Relaxed surfaces of Fe2Al (P-3m1)

Miller indices refer to the conventional cell with roughly a = 4.1 Å, c = 2.6 Å. A slab's termination, or an adsorbate's site, needn't be the most stable one. Unless it was free, the lattice is the bulk crystal's, which may come from another functional.

A (01-11) slab (5 Al and 10 Fe atoms, net moment 22.3 μB), relaxed in RPBE:
15
Lattice="4.1079 0 0 -2.0539 4.4057 0 0 0 22.725" pbc="T T F"
Al 0 1.555 6.995
Fe 2.054 0.085 7.217
Fe 2.054 3.133 7.355
Fe 2.054 1.545 9.211
Al 0 3.029 9.25
Fe 0 0.201 9.352
Fe 2.054 3.065 11.278
Al 2.054 0.194 11.362
Fe 0 1.728 11.447
Fe 0 0.186 13.373
Al 2.054 1.764 13.475
Fe 0 3.248 13.514
Fe 0 1.66 15.37
Fe 2.054 0.302 15.508
Al 2.054 3.238 15.73

A (01-11) slab with O added as an adsorbate (15 Al, 30 Fe and 1 O atoms, net moment 68.1 μB), relaxed in RPBE with the first 24 atoms held:
46
Lattice="-6.1618 4.4057 0 -6.1618 -4.4057 0 0 0 22.725" pbc="T T F"
Al -6.162 -2.851 5.745
Al -8.216 1.555 5.745
Al -4.108 1.555 5.745
Fe -10.27 0.085 5.967
Fe -6.162 0.085 5.967
Fe -2.054 0.085 5.967
Fe -8.216 -1.273 6.105
Fe -4.108 -1.273 6.105
Fe -6.162 3.133 6.105
Fe -8.216 -2.861 7.961
Fe -4.108 -2.861 7.961
Al -10.27 -1.377 8
Al -6.162 -1.377 8
Al -2.054 -1.377 8
Fe -6.162 1.545 7.961
Fe -6.162 -4.204 8.102
Fe -8.216 0.201 8.102
Fe -4.108 0.201 8.102
Fe -8.216 -1.341 10.028
Fe -4.108 -1.341 10.028
Fe -6.162 3.065 10.028
Al -10.27 0.194 10.112
Al -6.162 0.194 10.112
Al -2.054 0.194 10.112
Fe -6.161 -2.679 10.201
Fe -8.22 1.727 10.187
Fe -4.103 1.727 10.187
Fe -6.158 -4.232 12.099
Fe -8.226 0.186 12.107
Fe -4.091 0.187 12.106
Al -8.189 -2.653 12.248
Al -4.126 -2.652 12.248
Fe -6.158 -1.139 12.248
Al -6.158 1.769 12.242
Fe -10.261 -1.168 12.279
Fe -2.054 -1.168 12.279
Fe -8.269 1.595 14.109
Fe -4.041 1.595 14.108
Fe -6.154 -2.583 14.177
Fe -10.402 0.25 14.314
Fe -6.154 0.28 14.27
Fe -1.905 0.25 14.314
Al -8.265 -1.099 14.444
Al -4.043 -1.098 14.444
Al -6.155 2.868 14.741
O -6.152 -4.208 15.287

A (01-11) slab (15 Al and 30 Fe atoms, net moment 67.4 μB), relaxed in RPBE with the first 24 atoms held:
45
Lattice="-6.1618 4.4057 0 -6.1618 -4.4057 0 0 0 22.725" pbc="T T F"
Al -6.162 -2.851 5.745
Al -8.216 1.555 5.745
Al -4.108 1.555 5.745
Fe -10.27 0.085 5.967
Fe -6.162 0.085 5.967
Fe -2.054 0.085 5.967
Fe -8.216 -1.273 6.105
Fe -4.108 -1.273 6.105
Fe -6.162 3.133 6.105
Fe -8.216 -2.861 7.961
Fe -4.108 -2.861 7.961
Al -10.27 -1.377 8
Al -6.162 -1.377 8
Al -2.054 -1.377 8
Fe -6.162 1.545 7.961
Fe -6.162 -4.204 8.102
Fe -8.216 0.201 8.102
Fe -4.108 0.201 8.102
Fe -8.216 -1.341 10.028
Fe -4.108 -1.341 10.028
Fe -6.162 3.065 10.028
Al -10.27 0.194 10.112
Al -6.162 0.194 10.112
Al -2.054 0.194 10.112
Fe -6.162 -2.682 10.195
Fe -8.216 1.725 10.193
Fe -4.108 1.725 10.193
Fe -6.162 -4.222 12.126
Fe -8.217 0.186 12.124
Fe -4.107 0.186 12.124
Al -8.214 -2.643 12.224
Al -4.109 -2.643 12.224
Al -6.162 1.764 12.223
Fe -10.268 -1.161 12.262
Fe -6.162 -1.158 12.263
Fe -2.055 -1.161 12.262
Fe -6.162 -2.744 14.123
Fe -8.218 1.662 14.124
Fe -4.105 1.662 14.124
Fe -10.272 0.298 14.257
Fe -6.162 0.304 14.259
Fe -2.052 0.298 14.257
Al -8.215 -1.165 14.476
Al -4.109 -1.165 14.476
Al -6.162 3.234 14.481

A (01-11) slab (5 Al and 10 Fe atoms, net moment 24.7 μB), relaxed in r2SCAN:
15
Lattice="4.0862 0 0 -2.0431 4.3652 0 0 0 22.6109" pbc="T T F"
Al 0 1.505 7
Fe 2.043 0.062 7.19
Fe 2.043 3.059 7.327
Fe 2.043 1.487 9.172
Al 0 2.958 9.21
Fe 0 0.152 9.321
Fe 2.043 2.979 11.238
Al 2.043 0.124 11.305
Fe 0 1.635 11.373
Fe 0 0.097 13.29
Al 2.043 1.656 13.401
Fe 0 3.127 13.439
Fe 0 1.555 15.284
Fe 2.043 0.187 15.421
Al 2.043 3.109 15.611

A (10-11) slab (5 Al and 10 Fe atoms, net moment 24.7 μB), relaxed in r2SCAN:
15
Lattice="4.0862 0 0 2.0431 4.3652 0 0 0 23.626" pbc="T T F"
Fe 4.086 4.165 7.177
Al 4.086 1.506 7.556
Fe 2.043 3.417 8.278
Fe 2.043 1.12 9.164
Al 4.086 2.972 9.719
Fe 4.086 0.517 10.361
Fe 2.043 2.61 11.217
Al 2.043 0.124 11.813
Fe 4.086 2.003 12.409
Fe 2.043 4.096 13.265
Al 2.043 1.642 13.907
Fe 4.086 3.494 14.462
Fe 4.086 1.197 15.348
Al 2.043 3.107 16.07
Fe 2.043 0.448 16.449

A (11-20) slab (6 Al and 12 Fe atoms, net moment 30 μB), relaxed in r2SCAN:
18
Lattice="2.5559 0 0 0 7.0774 0 0 0 24.3554" pbc="T T F"
Al 0 0 7.051
Fe 1.488 2.338 7.08
Fe 1.068 4.739 7.08
Fe 0.943 1.176 9.125
Al 0 3.539 9.104
Fe 1.612 5.901 9.125
Al 0 0 11.168
Fe 1.594 2.359 11.153
Fe 0.962 4.718 11.153
Fe 0.962 1.18 13.202
Al 0 3.539 13.188
Fe 1.594 5.898 13.202
Fe 1.612 2.363 15.23
Fe 0.943 4.715 15.23
Al 0 0 15.251
Fe 1.068 1.2 17.276
Al 0 3.539 17.304
Fe 1.488 5.877 17.276

A (01-12) slab (18 Al and 36 Fe atoms, net moment 89 μB), relaxed in r2SCAN:
54
Lattice="4.0862 0 0 0 15.0496 0 0 0 24.9576" pbc="T T F"
Al 0 0.045 7.174
Fe 2.043 1.517 7.682
Fe 2.043 9.194 7.662
Fe 0 2.799 7.957
Al 2.043 4.228 8.053
Fe 0 10.532 8.088
Al 2.043 11.94 8.074
Fe 0 5.56 8.82
Fe 0 13.175 8.877
Fe 2.043 6.911 9.004
Fe 2.043 14.504 8.961
Al 0 8.292 9.209
Al 0 0.844 9.568
Fe 2.043 9.858 9.927
Fe 2.043 2.306 9.989
Fe 0 3.609 10.246
Fe 0 11.222 10.325
Al 2.043 5.012 10.59
Al 2.043 12.642 10.66
Fe 0 6.481 11.132
Fe 0 14.032 11.244
Fe 2.043 7.812 11.303
Fe 2.043 0.314 11.421
Al 0 9.205 11.792
Al 0 1.734 11.961
Fe 2.043 10.683 12.298
Fe 2.043 3.177 12.365
Fe 0 4.492 12.593
Fe 0 12.036 12.66
Al 2.043 5.935 12.997
Al 2.043 13.514 13.165
Fe 0 7.355 13.537
Fe 2.043 8.687 13.714
Fe 0 14.906 13.655
Fe 2.043 1.188 13.826
Al 0 10.077 14.298
Al 0 2.657 14.367
Fe 2.043 11.497 14.633
Fe 2.043 4.06 14.712
Fe 0 5.363 14.969
Fe 0 12.86 15.03
Al 2.043 6.825 15.389
Al 2.043 14.426 15.749
Fe 0 0.758 15.953
Fe 0 8.215 15.996
Fe 2.043 2.109 16.138
Fe 2.043 9.543 16.081
Al 0 3.441 16.905
Al 0 10.778 16.884
Fe 2.043 12.186 16.87
Fe 2.043 4.87 17
Fe 0 6.152 17.276
Fe 0 13.525 17.296
Al 2.043 7.624 17.784
